Relaxed structures from a DFT study of Sc in place of Al paired with a vacancy of N at the 180° domain wall on (21-30) in wurtzite AlN

They can include metastable forms and reference structures, such as a clean host or a free molecule. Learned potentials proposed many of the starting structures, and made any amorphous part.

The defect with the wall at one place (Al107N107Sc, charge +1), relaxed in r2SCAN+rVV10:
215
Lattice="9.9454 0 0 0 8.2116 0 -0.0002 2.931 27.5021" pbc="T T T"
N 2.637 0.241 0.381
N 7.608 0.242 0.383
Al 4.551 0.253 0.394
Al 9.522 0.253 0.4
N 0.15 1.983 0.721
Al 2.065 1.97 0.729
N 5.122 1.984 0.719
Al 7.036 1.972 0.729
N 2.633 5.528 1.401
Al 4.553 5.53 1.415
N 7.605 5.529 1.402
Al 9.525 5.531 1.417
N 0.164 7.278 1.718
Al 2.05 7.272 1.712
N 5.136 7.279 1.715
Al 7.022 7.273 1.713
N 2.648 2.591 2.393
Al 4.538 2.589 2.392
N 7.621 2.591 2.393
Al 9.511 2.589 2.393
N 0.163 4.341 2.731
Al 2.053 4.346 2.728
N 5.135 4.341 2.731
Al 7.025 4.347 2.728
N 2.644 7.868 3.404
Al 4.54 7.869 3.412
N 7.617 7.868 3.404
Al 9.513 7.869 3.413
N 0.158 1.415 3.745
Al 2.055 1.413 3.747
N 5.131 1.415 3.744
Al 7.028 1.413 3.747
N 2.645 4.932 4.42
Al 4.541 4.931 4.424
N 7.618 4.932 4.42
Al 9.514 4.931 4.424
N 0.159 6.69 4.755
Al 2.057 6.691 4.755
N 5.131 6.69 4.755
Al 7.029 6.691 4.755
N 2.645 2.001 5.438
Al 4.543 2 5.438
N 7.618 2.001 5.438
Al 9.516 2 5.437
N 0.159 3.759 5.772
Al 2.055 3.76 5.768
N 5.132 3.759 5.773
Al 7.027 3.76 5.769
N 2.645 7.276 6.448
Al 4.542 7.278 6.445
N 7.617 7.276 6.448
Al 9.514 7.278 6.444
N 0.158 0.823 6.788
Al 2.054 0.821 6.781
N 5.131 0.823 6.79
Al 7.026 0.822 6.781
N 2.649 4.349 7.462
Al 4.539 4.344 7.465
N 7.621 4.35 7.463
Al 9.512 4.344 7.463
N 0.162 6.1 7.796
Al 2.052 6.102 7.799
N 5.134 6.1 7.799
Al 7.023 6.102 7.799
N 2.651 1.411 8.478
Al 4.536 1.417 8.481
N 7.623 1.412 8.479
Al 9.509 1.417 8.48
N 0.148 3.161 8.788
Al 2.067 3.159 8.776
N 5.119 3.162 8.792
Al 7.039 3.16 8.778
N 2.637 6.706 9.472
Al 4.552 6.72 9.463
N 7.607 6.709 9.472
Al 9.522 6.721 9.457
N 0.151 8.448 9.81
Al 2.066 8.437 9.799
N 5.122 8.45 9.814
Al 7.036 8.439 9.8
Al 0.25 3.771 10.555
N 2.164 3.759 10.562
Al 5.222 3.771 10.56
N 7.135 3.76 10.564
Al 2.738 5.489 10.891
N 4.652 5.502 10.9
Al 7.709 5.491 10.891
N 9.623 5.502 10.889
Al 0.249 9.049 11.579
N 2.168 9.046 11.585
Al 5.221 9.05 11.584
N 7.14 9.047 11.586
Al 2.753 2.579 11.877
N 4.64 2.587 11.901
Al 7.726 2.58 11.877
N 9.611 2.585 11.892
Al 0.27 6.11 12.538
N 2.159 6.109 12.571
Al 5.238 6.109 12.556
N 7.127 6.11 12.573
Al 2.754 7.864 12.895
N 4.644 7.86 12.917
Al 7.725 7.864 12.895
N 9.615 7.856 12.907
Al 0.267 3.174 13.57
N 2.163 3.173 13.588
Al 5.24 3.176 13.582
N 7.137 3.175 13.592
Al 2.754 4.931 13.908
N 4.65 4.935 13.927
Al 7.729 4.932 13.903
N 9.623 4.938 13.895
Al 0.272 8.441 14.583
N 2.166 8.445 14.606
Al 5.239 8.448 14.596
N 7.136 8.446 14.608
Al 2.755 1.994 14.924
N 4.653 1.997 14.943
Al 7.729 1.991 14.92
N 9.624 1.98 14.919
Al 0.272 5.528 15.562
N 2.169 5.518 15.619
Al 5.242 5.532 15.597
N 7.132 5.53 15.618
Al 7.735 7.284 15.949
Al 2.753 7.281 15.954
N 4.65 7.279 15.966
N 9.632 7.279 15.964
Al 0.275 2.564 16.59
N 2.172 2.585 16.634
Al 5.242 2.567 16.627
N 7.133 2.574 16.642
N 9.585 4.307 16.838
Al 2.778 4.335 16.937
Al 7.727 4.321 16.896
N 4.689 4.339 16.958
Al 0.274 7.905 17.642
Al 5.244 7.875 17.642
N 2.171 7.867 17.66
N 7.137 7.864 17.65
Al 2.755 9.631 17.996
N 4.653 9.628 18
Al 7.741 9.629 17.994
N 9.635 9.658 17.993
Sc 0.255 4.928 18.675
N 2.349 4.928 18.676
Al 5.016 4.93 18.678
Al 2.777 6.729 19.027
N 4.689 6.717 19.023
Al 7.726 6.758 19.033
N 9.588 6.834 19.046
Al 0.272 10.169 19.722
N 2.171 10.204 19.7
Al 5.245 10.187 19.698
N 7.137 10.195 19.689
Al 2.777 3.732 20.07
N 4.689 3.741 20.054
Al 7.726 3.708 20.1
N 9.585 3.667 20.148
N 2.172 7.275 20.716
Al 5.243 7.279 20.742
N 7.133 7.269 20.723
Al 0.274 7.296 20.756
Al 2.758 9.036 21.073
N 4.655 9.036 21.058
Al 7.736 9.034 21.077
N 9.626 9.033 21.088
N 2.169 4.337 21.735
N 7.132 4.348 21.739
Al 0.271 4.327 21.792
Al 5.242 4.346 21.762
Al 2.753 6.1 22.085
N 4.649 6.101 22.072
Al 7.734 6.102 22.09
N 9.63 6.094 22.076
Al 0.268 9.625 22.784
N 2.167 9.622 22.755
Al 5.237 9.622 22.767
N 7.137 9.623 22.751
Al 2.756 3.167 23.107
N 4.651 3.171 23.092
Al 7.73 3.165 23.113
N 9.622 3.166 23.126
Al 0.267 6.688 23.785
N 2.163 6.685 23.765
Al 5.238 6.689 23.779
N 7.136 6.686 23.764
Al 2.754 8.443 24.115
N 4.65 8.446 24.105
Al 7.726 8.443 24.116
N 9.621 8.443 24.114
Al 0.268 3.756 24.82
N 2.159 3.76 24.784
Al 5.237 3.756 24.802
N 7.127 3.761 24.783
Al 2.754 5.513 25.136
N 4.643 5.512 25.118
Al 7.726 5.514 25.137
N 9.615 5.512 25.125
Al 0.267 9.04 25.822
N 2.153 9.033 25.797
Al 5.239 9.041 25.816
N 7.125 9.035 25.796
Al 2.737 10.781 26.115
N 4.655 10.785 26.112
Al 7.708 10.783 26.116
N 9.627 10.783 26.122
Al 0.25 6.132 26.803
N 2.165 6.118 26.794
Al 5.222 6.132 26.799
N 7.136 6.119 26.793
Al 2.736 7.849 27.135
Al 7.709 7.85 27.136
N 4.65 7.861 27.131
N 9.622 7.86 27.136

The defect with the wall at one place (Al107N107Sc, charge +1), relaxed in r2SCAN+rVV10:
215
Lattice="9.9454 0 0 0 8.2116 0 -0.0002 2.931 27.5021" pbc="T T T"
N 2.65 0.241 0.372
N 7.623 0.241 0.373
Al 4.563 0.253 0.37
Al 9.537 0.252 0.364
N 0.162 1.984 0.699
Al 2.077 1.972 0.701
N 5.136 1.984 0.712
Al 7.048 1.97 0.703
N 2.645 5.528 1.394
Al 4.564 5.531 1.394
N 7.618 5.527 1.396
Al 9.539 5.53 1.388
N 0.175 7.278 1.701
Al 2.061 7.272 1.687
N 5.147 7.28 1.712
Al 7.032 7.272 1.687
N 2.659 2.59 2.381
Al 4.546 2.59 2.369
N 7.628 2.591 2.388
Al 9.518 2.591 2.351
N 0.17 4.337 2.717
Al 2.062 4.345 2.705
N 5.143 4.342 2.728
Al 7.032 4.347 2.707
N 2.649 7.867 3.398
Al 4.544 7.869 3.393
N 7.624 7.866 3.402
Al 9.522 7.867 3.381
N 0.161 1.419 3.708
Al 2.06 1.414 3.718
N 5.138 1.415 3.743
Al 7.031 1.41 3.719
N 2.649 4.928 4.414
Al 4.543 4.931 4.407
N 7.621 4.928 4.422
Al 9.518 4.922 4.395
N 0.159 6.674 4.731
Al 2.059 6.686 4.735
Al 7.03 6.687 4.732
N 5.136 6.692 4.757
N 2.649 2.006 5.422
Al 4.534 2.011 5.412
N 7.619 1.998 5.447
Al 9.525 2.006 5.379
N 0.154 3.759 5.772
Al 2.057 3.762 5.761
N 5.134 3.76 5.774
Al 7.025 3.762 5.761
N 2.648 7.268 6.443
Al 4.533 7.261 6.44
Al 9.523 7.26 6.404
N 7.616 7.283 6.458
N 0.188 0.792 6.663
Al 2.072 0.817 6.75
Al 6.969 0.807 6.726
N 5.105 0.828 6.796
Al 4.53 4.35 7.451
N 7.616 4.332 7.472
N 2.644 4.351 7.46
Al 9.523 4.38 7.452
N 0.15 6.135 7.8
Al 2.052 6.11 7.802
N 5.133 6.101 7.807
Al 7.023 6.106 7.804
N 2.587 1.409 8.483
Al 4.501 1.409 8.484
Sc 9.525 1.409 8.482
Al 2.07 3.204 8.833
N 5.104 3.165 8.823
Al 6.971 3.221 8.835
N 0.184 3.297 8.85
N 2.644 6.676 9.502
Al 4.53 6.672 9.501
N 7.616 6.698 9.496
Al 9.525 6.657 9.526
N 5.104 8.452 9.835
N 0.186 8.371 9.94
Al 2.07 8.428 9.872
Al 6.97 8.413 9.889
N 7.615 3.745 10.509
N 2.648 3.758 10.53
Al 4.534 3.758 10.542
Al 9.522 3.775 10.556
N 0.155 5.514 10.89
Al 2.053 5.516 10.877
N 5.135 5.517 10.857
Al 7.026 5.518 10.875
N 2.648 9.035 11.547
N 7.618 9.037 11.522
Al 4.534 9.04 11.56
Al 9.525 9.021 11.589
N 0.156 2.577 11.88
Al 2.057 2.582 11.89
N 5.134 2.583 11.875
Al 7.026 2.584 11.891
N 2.648 6.104 12.557
Al 4.544 6.103 12.568
N 7.62 6.102 12.553
Al 9.521 6.106 12.586
N 0.161 7.86 12.926
Al 2.057 7.861 12.911
N 5.137 7.864 12.889
Al 7.028 7.858 12.908
N 2.648 3.167 13.571
Al 4.544 3.172 13.582
N 7.623 3.167 13.566
Al 9.521 3.17 13.588
N 0.163 4.925 13.918
Al 2.06 4.926 13.92
N 5.136 4.928 13.908
Al 7.031 4.924 13.918
Al 4.547 8.449 14.603
Al 9.519 8.449 14.621
N 2.658 8.453 14.588
N 7.627 8.454 14.581
N 0.169 1.994 14.929
Al 2.06 1.994 14.941
N 5.142 1.994 14.921
Al 7.031 1.996 14.939
N 2.66 5.516 15.602
Al 4.545 5.523 15.619
N 7.633 5.515 15.598
Al 9.519 5.521 15.626
N 0.157 7.265 15.926
Al 2.077 7.264 15.92
N 5.131 7.267 15.913
Al 7.049 7.263 15.916
N 2.649 2.6 16.599
Al 4.563 2.613 16.603
N 7.621 2.599 16.596
Al 9.536 2.614 16.608
N 0.163 4.342 16.941
Al 2.077 4.331 16.941
N 5.136 4.343 16.935
Al 7.049 4.33 16.939
Al 0.263 7.877 17.706
N 2.178 7.866 17.69
Al 5.235 7.877 17.699
N 7.149 7.865 17.686
Al 2.749 9.596 18.036
N 4.665 9.608 18.026
Al 7.721 9.595 18.036
N 9.635 9.608 18.029
Al 0.261 4.943 18.725
N 2.181 4.941 18.71
Al 5.233 4.943 18.721
N 7.153 4.94 18.708
Al 2.764 6.686 19.02
N 4.65 6.691 19.022
Al 7.736 6.685 19.019
N 9.622 6.691 19.026
Al 0.276 10.213 19.701
N 2.166 10.215 19.701
Al 5.248 10.213 19.7
N 7.138 10.214 19.701
Al 2.761 3.759 20.036
N 4.652 3.754 20.038
Al 7.733 3.759 20.035
N 9.624 3.754 20.04
Al 0.274 7.282 20.721
N 2.17 7.28 20.712
Al 5.246 7.282 20.719
N 7.142 7.28 20.711
Al 2.758 9.037 21.056
N 4.655 9.039 21.053
Al 7.731 9.037 21.055
N 9.628 9.039 21.053
Al 0.273 4.343 21.733
N 2.169 4.344 21.729
Al 5.245 4.343 21.733
N 7.141 4.344 21.728
Al 2.757 6.103 22.064
N 4.655 6.103 22.064
Al 7.729 6.103 22.064
N 9.627 6.102 22.064
Al 0.27 9.624 22.746
N 2.169 9.625 22.747
Al 5.243 9.624 22.747
N 7.141 9.624 22.747
Al 2.759 3.172 23.078
N 4.655 3.172 23.083
Al 7.732 3.172 23.077
N 9.627 3.172 23.082
Al 0.272 6.69 23.753
N 2.169 6.688 23.758
Al 5.245 6.69 23.755
N 7.142 6.688 23.758
Al 2.76 8.445 24.091
N 4.656 8.447 24.1
Al 7.733 8.445 24.091
N 9.629 8.447 24.098
Al 0.274 3.757 24.774
N 2.165 3.762 24.772
Al 5.247 3.756 24.775
N 7.137 3.762 24.772
Al 2.763 5.514 25.109
N 4.652 5.512 25.11
Al 7.735 5.514 25.11
N 9.624 5.512 25.107
Al 0.277 9.041 25.79
N 2.163 9.036 25.789
Al 5.25 9.041 25.792
N 7.135 9.035 25.789
Al 2.748 10.784 26.088
N 4.668 10.787 26.103
Al 7.719 10.783 26.087
N 9.638 10.786 26.099
Al 0.264 6.133 26.768
N 2.179 6.12 26.782
Al 5.235 6.132 26.775
N 7.15 6.118 26.785
Al 7.721 7.849 27.11
Al 2.75 7.85 27.11
N 4.664 7.862 27.125
N 9.635 7.861 27.121

The defect with the wall at one place (Al107N107Sc, charge +1), relaxed in r2SCAN+rVV10:
215
Lattice="9.9454 0 0 0 8.2116 0 -0.0002 2.931 27.5021" pbc="T T T"
N 2.644 0.242 0.373
N 7.616 0.242 0.374
Al 4.558 0.252 0.378
Al 9.53 0.253 0.378
N 0.157 1.982 0.712
Al 2.071 1.971 0.713
N 5.129 1.983 0.713
Al 7.044 1.971 0.714
N 2.641 5.529 1.394
Al 4.56 5.53 1.399
N 7.613 5.529 1.394
Al 9.533 5.53 1.398
N 0.171 7.278 1.706
Al 2.057 7.273 1.695
N 5.144 7.278 1.707
Al 7.029 7.273 1.696
N 2.655 2.59 2.385
Al 4.545 2.588 2.377
N 7.628 2.591 2.386
Al 9.517 2.588 2.375
N 0.17 4.341 2.719
Al 2.06 4.346 2.71
N 5.142 4.341 2.723
Al 7.032 4.346 2.711
N 2.651 7.867 3.396
Al 4.547 7.868 3.396
N 7.624 7.867 3.397
Al 9.52 7.869 3.394
N 0.165 1.413 3.734
Al 2.062 1.411 3.73
N 5.138 1.414 3.737
Al 7.035 1.412 3.732
N 2.653 4.931 4.41
Al 4.548 4.931 4.407
N 7.624 4.932 4.412
Al 9.52 4.931 4.402
N 0.165 6.689 4.745
Al 2.064 6.69 4.738
N 5.138 6.689 4.749
Al 7.036 6.691 4.74
N 2.652 1.999 5.429
Al 4.55 1.998 5.422
N 7.624 2 5.432
Al 9.523 1.998 5.418
Al 2.061 3.758 5.748
Al 7.033 3.759 5.75
N 0.166 3.757 5.754
N 5.139 3.758 5.764
N 2.651 7.274 6.441
Al 4.548 7.277 6.432
N 7.624 7.275 6.444
Al 9.521 7.276 6.427
N 0.162 0.821 6.778
Al 2.059 0.819 6.763
N 5.139 0.822 6.785
Al 7.035 0.82 6.768
N 2.658 4.349 7.448
Al 4.545 4.345 7.446
Al 9.518 4.343 7.433
N 7.626 4.348 7.454
N 0.167 6.093 7.786
Al 2.057 6.098 7.783
N 5.141 6.099 7.796
Al 7.029 6.101 7.787
N 2.659 1.408 8.468
Al 4.542 1.414 8.467
N 7.629 1.412 8.482
Al 9.519 1.415 8.464
N 0.163 3.164 8.754
Al 2.08 3.157 8.752
N 5.12 3.163 8.785
Al 7.036 3.16 8.756
Al 9.53 6.711 9.443
N 2.64 6.697 9.466
Al 4.551 6.714 9.454
N 7.614 6.703 9.471
N 0.167 8.43 9.785
Al 2.078 8.429 9.78
N 5.122 8.445 9.811
Al 7.033 8.429 9.786
Al 0.257 3.784 10.502
Al 5.221 3.786 10.543
N 2.171 3.758 10.553
N 7.124 3.776 10.558
Al 2.736 5.493 10.896
N 4.65 5.506 10.907
Al 7.719 5.498 10.896
N 9.632 5.505 10.904
Al 0.258 9.024 11.543
N 2.178 9.043 11.575
Al 5.218 9.03 11.583
N 7.126 9.033 11.593
N 9.572 2.544 11.744
Al 7.732 2.547 11.779
Al 2.775 2.57 11.848
N 4.672 2.582 11.879
Al 0.269 6.148 12.559
N 2.159 6.112 12.581
Al 5.241 6.119 12.56
N 7.127 6.109 12.574
Al 2.749 7.872 12.913
N 4.64 7.864 12.925
Al 7.734 7.871 12.915
N 9.622 7.895 12.916
Sc 0.248 3.171 13.59
N 2.339 3.171 13.593
Al 5.017 3.175 13.601
Al 2.77 4.968 13.947
N 4.682 4.96 13.944
Al 7.716 4.992 13.956
N 9.581 5.075 13.966
Al 0.267 8.411 14.645
N 2.165 8.444 14.619
Al 5.24 8.428 14.622
N 7.132 8.437 14.612
Al 2.769 1.975 14.987
N 4.683 1.982 14.973
Al 7.718 1.954 15.018
N 9.581 1.911 15.065
N 2.167 5.516 15.635
N 7.128 5.511 15.645
Al 0.269 5.537 15.675
Al 5.238 5.521 15.662
Al 2.753 7.277 15.992
N 4.65 7.277 15.979
Al 7.731 7.276 15.997
N 9.621 7.274 16.008
Al 0.267 2.569 16.711
N 2.166 2.578 16.655
Al 5.238 2.587 16.682
N 7.128 2.589 16.662
Al 2.749 4.342 17.005
N 4.646 4.342 16.992
Al 7.73 4.344 17.01
N 9.626 4.336 16.996
Al 0.267 7.866 17.702
N 2.164 7.863 17.674
Al 5.236 7.864 17.685
N 7.134 7.864 17.671
Al 2.753 9.619 18.03
N 4.649 9.622 18.012
Al 7.727 9.617 18.036
N 9.62 9.618 18.046
Al 0.265 4.93 18.706
N 2.162 4.929 18.685
Al 5.236 4.931 18.699
N 7.135 4.93 18.685
Al 2.751 6.688 19.038
N 4.649 6.689 19.024
Al 7.724 6.689 19.039
N 9.62 6.686 19.033
Al 0.266 10.21 19.735
N 2.163 10.21 19.707
Al 5.235 10.21 19.718
N 7.131 10.211 19.707
N 4.647 3.757 20.039
N 9.62 3.757 20.045
Al 2.751 3.758 20.052
Al 7.723 3.757 20.053
Al 0.263 7.276 20.734
N 2.161 7.277 20.718
Al 5.236 7.276 20.728
N 7.133 7.277 20.718
Al 2.751 9.034 21.069
N 4.647 9.034 21.058
Al 7.722 9.035 21.07
N 9.619 9.033 21.068
Al 0.263 4.345 21.745
N 2.16 4.345 21.732
Al 5.236 4.344 21.741
N 7.132 4.345 21.732
Al 2.75 6.102 22.079
N 4.647 6.102 22.07
Al 7.722 6.103 22.08
N 9.619 6.102 22.074
Al 0.262 9.622 22.765
N 2.161 9.623 22.752
Al 5.234 9.622 22.759
N 7.132 9.624 22.752
Al 2.751 3.171 23.089
N 4.647 3.171 23.084
Al 7.723 3.171 23.09
N 9.619 3.171 23.087
Al 0.264 6.69 23.77
N 2.161 6.688 23.763
Al 5.236 6.69 23.767
N 7.133 6.688 23.763
Al 2.752 8.445 24.104
N 4.647 8.446 24.103
Al 7.724 8.445 24.104
N 9.62 8.446 24.106
Al 0.266 3.756 24.786
N 2.157 3.761 24.775
Al 5.239 3.756 24.785
N 7.129 3.761 24.775
Al 2.754 5.513 25.122
N 4.644 5.511 25.113
Al 7.727 5.513 25.122
N 9.616 5.511 25.115
Al 0.27 9.041 25.804
N 2.155 9.035 25.792
Al 5.242 9.041 25.802
N 7.127 9.035 25.792
Al 2.739 10.784 26.098
N 4.658 10.785 26.104
Al 7.711 10.784 26.099
N 9.631 10.785 26.104
Al 0.255 6.131 26.785
N 2.17 6.119 26.787
Al 5.228 6.13 26.785
N 7.142 6.119 26.787
Al 2.742 7.849 27.12
Al 7.714 7.849 27.12
N 4.656 7.86 27.125
N 9.627 7.86 27.125

The defect with the wall at one place (Al107N107Sc, charge +1), relaxed in r2SCAN+rVV10:
215
Lattice="9.9454 0 0 0 8.2116 0 -0.0002 2.931 27.5021" pbc="T T T"
N 2.643 0.242 0.373
N 7.615 0.242 0.374
Al 4.556 0.253 0.378
Al 9.529 0.253 0.378
N 0.155 1.983 0.712
Al 2.07 1.971 0.713
N 5.128 1.983 0.711
Al 7.042 1.972 0.713
N 2.639 5.529 1.394
Al 4.559 5.531 1.399
N 7.612 5.529 1.394
Al 9.531 5.531 1.399
N 0.17 7.279 1.707
Al 2.055 7.273 1.696
N 5.142 7.279 1.707
Al 7.028 7.273 1.696
N 2.653 2.591 2.385
Al 4.543 2.589 2.376
N 7.626 2.592 2.385
Al 9.515 2.589 2.375
N 0.168 4.342 2.721
Al 2.058 4.347 2.712
N 5.14 4.342 2.723
Al 7.03 4.347 2.712
N 2.649 7.867 3.397
Al 4.545 7.869 3.396
N 7.622 7.868 3.396
Al 9.518 7.869 3.395
N 0.163 1.414 3.733
Al 2.06 1.413 3.729
N 5.136 1.415 3.735
Al 7.032 1.413 3.73
N 2.65 4.932 4.413
Al 4.545 4.933 4.407
N 7.622 4.934 4.412
Al 9.518 4.933 4.405
N 0.163 6.691 4.749
Al 2.061 6.692 4.741
N 5.135 6.691 4.75
Al 7.034 6.693 4.74
N 2.65 2 5.427
Al 4.546 2 5.418
N 7.622 2.002 5.428
Al 9.519 1.999 5.416
N 0.164 3.757 5.757
Al 2.06 3.758 5.754
N 5.135 3.758 5.763
Al 7.032 3.76 5.751
N 2.648 7.278 6.445
Al 4.546 7.279 6.434
N 7.621 7.28 6.444
Al 9.52 7.278 6.433
N 0.161 0.827 6.777
Al 2.056 0.826 6.765
N 5.136 0.827 6.78
Al 7.032 0.827 6.766
Al 4.541 4.349 7.438
Al 9.518 4.346 7.431
N 2.647 4.343 7.456
N 7.621 4.346 7.453
N 0.159 6.098 7.793
Al 2.055 6.098 7.78
N 5.133 6.104 7.798
Al 7.029 6.103 7.778
N 2.651 1.416 8.468
Al 4.539 1.413 8.461
N 7.625 1.42 8.475
Al 9.519 1.409 8.464
N 0.165 3.172 8.791
Al 2.056 3.169 8.801
N 5.133 3.169 8.798
Al 7.016 3.171 8.783
N 2.651 6.682 9.489
Al 4.533 6.699 9.479
N 7.627 6.695 9.486
Al 9.516 6.69 9.478
N 0.163 8.425 9.784
Al 2.078 8.432 9.774
N 5.116 8.444 9.801
Al 7.035 8.438 9.775
Al 9.499 3.8 10.427
N 2.655 3.766 10.485
Al 4.57 3.801 10.453
N 7.577 3.793 10.472
N 0.151 5.512 10.832
Al 2.072 5.497 10.813
N 5.117 5.531 10.827
Al 7.025 5.524 10.802
Al 0.257 9.028 11.54
N 2.177 9.039 11.572
Al 5.222 9.03 11.572
N 7.123 9.023 11.585
Al 7.683 2.541 11.842
N 9.565 2.523 11.787
Al 2.783 2.546 11.89
N 4.718 2.578 11.896
N 2.176 6.11 12.604
Al 5.22 6.129 12.595
N 7.134 6.118 12.592
Al 0.256 6.153 12.595
Al 2.751 7.863 12.908
N 4.636 7.871 12.923
Al 7.74 7.864 12.905
N 9.623 7.896 12.916
Sc 0.252 3.171 13.587
N 2.326 3.168 13.595
Al 5.1 3.174 13.595
N 4.686 4.947 13.945
Al 2.781 4.958 13.94
Al 7.715 5.008 13.948
N 9.569 5.069 13.97
Al 0.272 8.414 14.644
N 2.17 8.447 14.617
Al 5.242 8.431 14.62
N 7.134 8.431 14.608
Al 7.725 1.933 15.036
Al 2.781 1.978 14.983
N 4.696 1.99 14.968
N 9.579 1.91 15.067
N 2.171 5.511 15.632
N 7.128 5.505 15.645
Al 0.273 5.533 15.676
Al 5.238 5.519 15.664
Al 2.754 7.275 15.987
N 4.652 7.276 15.975
Al 7.734 7.27 15.995
N 9.625 7.271 16.005
Al 0.273 2.567 16.71
N 2.171 2.576 16.652
Al 5.24 2.587 16.682
N 7.13 2.587 16.665
Al 2.752 4.341 17.004
N 4.648 4.341 16.993
Al 7.734 4.341 17.011
N 9.629 4.334 16.996
Al 0.27 7.864 17.7
N 2.167 7.86 17.671
Al 5.238 7.862 17.683
N 7.137 7.862 17.668
Al 2.755 9.617 18.028
N 4.651 9.62 18.011
Al 7.73 9.614 18.038
N 9.623 9.616 18.045
Al 0.268 4.928 18.706
N 2.164 4.928 18.684
Al 5.239 4.929 18.7
N 7.137 4.928 18.684
Al 2.753 6.687 19.037
N 4.651 6.688 19.023
Al 7.726 6.687 19.039
N 9.622 6.685 19.032
Al 0.269 10.208 19.735
N 2.165 10.208 19.706
Al 5.236 10.208 19.718
N 7.133 10.209 19.707
N 4.649 3.756 20.039
N 9.621 3.756 20.045
Al 2.753 3.756 20.051
Al 7.725 3.756 20.053
Al 0.265 7.275 20.733
N 2.162 7.275 20.717
Al 5.237 7.275 20.727
N 7.135 7.276 20.717
Al 2.752 9.033 21.068
N 4.648 9.033 21.057
Al 7.724 9.034 21.07
N 9.62 9.032 21.067
Al 0.265 4.344 21.745
N 2.162 4.344 21.731
Al 5.237 4.343 21.741
N 7.133 4.344 21.732
Al 2.751 6.101 22.079
N 4.648 6.101 22.069
Al 7.723 6.102 22.079
N 9.62 6.101 22.073
Al 0.263 9.621 22.764
N 2.162 9.622 22.751
Al 5.235 9.622 22.759
N 7.133 9.623 22.751
Al 2.752 3.17 23.089
N 4.647 3.17 23.084
Al 7.724 3.17 23.09
N 9.62 3.17 23.087
Al 0.264 6.689 23.769
N 2.161 6.687 23.762
Al 5.237 6.689 23.767
N 7.133 6.687 23.762
Al 2.752 8.444 24.104
N 4.648 8.445 24.102
Al 7.724 8.444 24.104
N 9.62 8.445 24.106
Al 0.266 3.756 24.786
N 2.157 3.761 24.774
Al 5.238 3.756 24.785
N 7.129 3.761 24.775
Al 2.754 5.513 25.122
N 4.644 5.511 25.113
Al 7.727 5.513 25.122
N 9.616 5.511 25.114
Al 0.269 9.041 25.804
N 2.155 9.035 25.792
Al 5.241 9.041 25.802
N 7.127 9.035 25.792
Al 2.738 10.783 26.099
N 4.658 10.785 26.103
Al 7.711 10.784 26.099
N 9.63 10.785 26.104
Al 0.254 6.131 26.785
N 2.169 6.119 26.786
Al 5.227 6.131 26.784
N 7.141 6.119 26.786
Al 2.741 7.849 27.12
Al 7.713 7.849 27.12
N 4.654 7.86 27.125
N 9.627 7.86 27.125
